Relaxed structures from a DFT study of Al(CH3CH(CH2)CH3) adsorbed on Al/Rh-terminated RhAl(110)

They can include metastable forms and reference structures, such as a clean host or a free molecule. Learned potentials proposed many of the starting structures, and made any amorphous part.

A slab (Al33C4H9Rh32), relaxed in rev-vdW-DF2 with the first 32 atoms held:
78
Lattice="10.3569 0 0 -3.4523 9.7646 0 0 0 25" pbc="T T F"
Rh 0.863 1.221 6
Al 3.452 1.221 6
Rh 6.042 1.221 6
Al 8.631 1.221 6
Al 0 3.662 6
Rh 2.589 3.662 6
Al 5.178 3.662 6
Rh 7.768 3.662 6
Rh -0.863 6.103 6
Al 1.726 6.103 6
Rh 4.315 6.103 6
Al 6.905 6.103 6
Al -1.726 8.544 6
Rh 0.863 8.544 6
Al 3.452 8.544 6
Rh 6.042 8.544 6
Al 0 0 8.114
Rh 2.589 0 8.114
Al 5.178 0 8.114
Rh 7.768 0 8.114
Rh -0.863 2.441 8.114
Al 1.726 2.441 8.114
Rh 4.315 2.441 8.114
Al 6.905 2.441 8.114
Al -1.726 4.882 8.114
Rh 0.863 4.882 8.114
Al 3.452 4.882 8.114
Rh 6.042 4.882 8.114
Rh -2.589 7.324 8.114
Al 0 7.324 8.114
Rh 2.589 7.324 8.114
Al 5.179 7.324 8.114
Rh 0.875 1.216 10.191
Al 3.459 1.23 10.25
Rh 6.036 1.224 10.185
Al 8.626 1.224 10.245
Al 0 3.662 10.245
Rh 2.594 3.657 10.185
Rh 7.763 3.667 10.186
Rh -0.876 6.108 10.192
Al 1.731 6.099 10.245
Rh 4.322 6.099 10.186
Al 3.453 8.544 10.245
Rh 6.051 8.534 10.192
Rh 0.854 8.554 10.191
Al 5.179 3.662 10.258
Al 6.898 6.094 10.252
Al -1.727 8.544 10.264
Rh 7.748 0.002 12.245
Rh 9.485 2.459 12.245
Rh 0.872 4.864 12.245
Rh 2.609 7.322 12.245
Rh 4.307 2.43 12.266
Rh 6.049 4.894 12.267
Rh -2.573 7.345 12.329
Rh -0.879 9.742 12.325
Al 10.305 0.037 12.377
Al 6.904 2.441 12.435
Al 3.452 4.882 12.434
Al 0.053 7.286 12.372
Al 1.721 2.423 12.474
Al -1.722 4.901 12.479
Al 5.195 7.334 12.478
Al 1.711 9.756 12.47
Al -1.721 8.542 14.3
H 3.281 1 15.649
H 0.973 8.436 15.552
C -1.761 8.512 16.271
H -1.925 7.457 16.56
C 0.738 8.316 16.626
H -2.678 9.053 16.575
C 3.087 0.818 16.72
H 0.631 7.238 16.823
H 2.182 1.38 16.996
C -0.531 9.086 16.998
H 1.611 8.681 17.189
H 3.934 1.237 17.286
H -0.69 8.962 18.086

A slab (Al33C4H9Rh32), relaxed in rev-vdW-DF2 with the first 32 atoms held:
78
Lattice="10.3569 0 0 -3.4523 9.7646 0 0 0 25" pbc="T T F"
Rh 0.863 1.221 6
Al 3.452 1.221 6
Rh 6.042 1.221 6
Al 8.631 1.221 6
Al 0 3.662 6
Rh 2.589 3.662 6
Al 5.178 3.662 6
Rh 7.768 3.662 6
Rh -0.863 6.103 6
Al 1.726 6.103 6
Rh 4.315 6.103 6
Al 6.905 6.103 6
Al -1.726 8.544 6
Rh 0.863 8.544 6
Al 3.452 8.544 6
Rh 6.042 8.544 6
Al 0 0 8.114
Rh 2.589 0 8.114
Al 5.178 0 8.114
Rh 7.768 0 8.114
Rh -0.863 2.441 8.114
Al 1.726 2.441 8.114
Rh 4.315 2.441 8.114
Al 6.905 2.441 8.114
Al -1.726 4.882 8.114
Rh 0.863 4.882 8.114
Al 3.452 4.882 8.114
Rh 6.042 4.882 8.114
Rh -2.589 7.324 8.114
Al 0 7.324 8.114
Rh 2.589 7.324 8.114
Al 5.179 7.324 8.114
Rh 0.876 1.216 10.192
Rh 6.035 1.224 10.186
Al 8.625 1.224 10.245
Al 0 3.662 10.245
Rh 2.594 3.657 10.186
Rh 7.763 3.666 10.186
Rh -0.876 6.107 10.191
Al 1.731 6.099 10.245
Rh 4.321 6.099 10.185
Al 6.898 6.093 10.25
Al 3.451 8.544 10.244
Rh 6.05 8.534 10.19
Rh 0.854 8.555 10.192
Al 3.459 1.23 10.252
Al 5.178 3.661 10.258
Al -1.725 8.544 10.264
Rh 7.748 0.001 12.245
Rh 9.486 2.459 12.245
Rh 0.872 4.864 12.246
Rh 2.609 7.321 12.245
Rh 4.308 2.43 12.267
Rh 6.049 4.893 12.266
Rh -2.574 7.346 12.325
Rh -0.88 9.742 12.33
Al 10.304 0.037 12.37
Al 6.905 2.441 12.434
Al 3.452 4.882 12.435
Al 0.052 7.286 12.377
Al 1.722 2.422 12.479
Al -1.722 4.901 12.475
Al 5.193 7.332 12.47
Al 1.709 9.754 12.478
Al -1.733 8.543 14.3
H 5.964 9.017 15.493
H 6.779 6.554 15.652
C -1.704 8.569 16.272
H -0.887 7.894 16.591
C 6.201 9.133 16.567
H -1.386 9.588 16.562
H 9.916 0.424 16.737
C 6.961 6.733 16.726
H 7.765 6.05 17.044
C 7.338 8.194 16.981
H 5.276 8.917 17.123
H 6.045 6.456 17.269
H -2.866 8.317 18.071

A slab (Al33C4H9Rh32), relaxed in rev-vdW-DF2 with the first 32 atoms held:
78
Lattice="10.3569 0 0 -3.4523 9.7646 0 0 0 25" pbc="T T F"
Rh 0.863 1.221 6
Al 3.452 1.221 6
Rh 6.042 1.221 6
Al 8.631 1.221 6
Al 0 3.662 6
Rh 2.589 3.662 6
Al 5.178 3.662 6
Rh 7.768 3.662 6
Rh -0.863 6.103 6
Al 1.726 6.103 6
Rh 4.315 6.103 6
Al 6.905 6.103 6
Al -1.726 8.544 6
Rh 0.863 8.544 6
Al 3.452 8.544 6
Rh 6.042 8.544 6
Al 0 0 8.114
Rh 2.589 0 8.114
Al 5.178 0 8.114
Rh 7.768 0 8.114
Rh -0.863 2.441 8.114
Al 1.726 2.441 8.114
Rh 4.315 2.441 8.114
Al 6.905 2.441 8.114
Al -1.726 4.882 8.114
Rh 0.863 4.882 8.114
Al 3.452 4.882 8.114
Rh 6.042 4.882 8.114
Rh -2.589 7.324 8.114
Al 0 7.324 8.114
Rh 2.589 7.324 8.114
Al 5.179 7.324 8.114
Rh 0.868 1.216 10.186
Rh 6.036 1.225 10.185
Al 8.631 1.22 10.244
Al 0.005 3.658 10.245
Rh 2.595 3.659 10.186
Al 5.171 3.653 10.25
Rh 7.755 3.667 10.191
Rh -0.872 6.114 10.192
Al 1.726 6.103 10.245
Rh 4.324 6.093 10.191
Rh 0.857 8.547 10.186
Al 3.447 8.547 10.245
Rh 6.054 8.539 10.192
Al 3.452 1.22 10.258
Al 6.905 6.104 10.264
Al -1.72 8.553 10.252
Rh 7.759 0.017 12.245
Rh -0.855 2.422 12.245
Rh 0.883 4.88 12.245
Rh 2.57 7.326 12.245
Rh 4.323 2.452 12.266
Rh 6.058 4.905 12.325
Rh 7.753 7.301 12.33
Rh -0.871 9.754 12.267
Al 5.179 0 12.435
Al 1.726 2.441 12.434
Al -1.673 4.845 12.371
Al 5.127 7.36 12.378
Al 6.908 2.458 12.469
Al 3.468 4.893 12.474
Al -0.016 7.313 12.479
Al 6.9 9.745 12.478
Al 6.912 6.096 14.3
H 7.914 3.584 15.542
H 5.337 3.889 15.65
C 6.936 6.137 16.271
C 7.952 3.843 16.616
H 7.88 6.639 16.557
H 6.125 6.822 16.583
C 5.449 4.131 16.721
H -1.422 4.301 16.812
H 4.618 4.798 17.001
C 6.806 4.784 16.995
H 7.899 2.897 17.177
H 5.336 3.193 17.286
H 6.875 4.972 18.083

A slab (Al33C4H9Rh32), relaxed in rev-vdW-DF2 with the first 32 atoms held:
78
Lattice="10.3569 0 0 -3.4523 9.7646 0 0 0 25" pbc="T T F"
Rh 0.863 1.221 6
Al 3.452 1.221 6
Rh 6.042 1.221 6
Al 8.631 1.221 6
Al 0 3.662 6
Rh 2.589 3.662 6
Al 5.178 3.662 6
Rh 7.768 3.662 6
Rh -0.863 6.103 6
Al 1.726 6.103 6
Rh 4.315 6.103 6
Al 6.905 6.103 6
Al -1.726 8.544 6
Rh 0.863 8.544 6
Al 3.452 8.544 6
Rh 6.042 8.544 6
Al 0 0 8.114
Rh 2.589 0 8.114
Al 5.178 0 8.114
Rh 7.768 0 8.114
Rh -0.863 2.441 8.114
Al 1.726 2.441 8.114
Rh 4.315 2.441 8.114
Al 6.905 2.441 8.114
Al -1.726 4.882 8.114
Rh 0.863 4.882 8.114
Al 3.452 4.882 8.114
Rh 6.042 4.882 8.114
Rh -2.589 7.324 8.114
Al 0 7.324 8.114
Rh 2.589 7.324 8.114
Al 5.179 7.324 8.114
Rh 0.876 1.216 10.192
Rh 6.035 1.224 10.185
Al 8.626 1.224 10.245
Al 0 3.661 10.245
Rh 2.595 3.657 10.186
Rh 7.763 3.666 10.186
Rh -0.876 6.107 10.191
Al 1.732 6.099 10.245
Rh 4.322 6.099 10.186
Al 3.453 8.544 10.245
Rh 6.05 8.534 10.192
Rh 0.854 8.555 10.19
Al 3.458 1.23 10.251
Al 5.178 3.662 10.258
Al 6.898 6.094 10.251
Al -1.727 8.545 10.264
Rh 7.749 0.002 12.246
Rh 9.486 2.458 12.246
Rh 0.871 4.864 12.245
Rh 2.609 7.322 12.245
Rh 4.307 2.43 12.267
Rh 6.049 4.894 12.267
Rh -2.573 7.344 12.327
Rh -0.878 9.741 12.328
Al 10.306 0.036 12.38
Al 6.905 2.441 12.435
Al 3.452 4.883 12.432
Al 0.054 7.286 12.363
Al 1.722 2.421 12.478
Al -1.723 4.899 12.477
Al 5.195 7.334 12.477
Al 1.711 9.757 12.474
Al -1.706 8.527 14.3
H -0.191 6.234 15.482
H 1.037 8.485 15.552
C -1.715 8.507 16.274
C -0.41 6.348 16.561
H -2.654 8.009 16.581
C 0.799 8.555 16.629
H -1.796 9.558 16.609
H -1.349 5.81 16.767
C -0.508 7.825 16.948
H 0.741 9.624 16.887
H 0.402 5.844 17.106
H 1.646 8.115 17.176
H -0.66 7.874 18.043
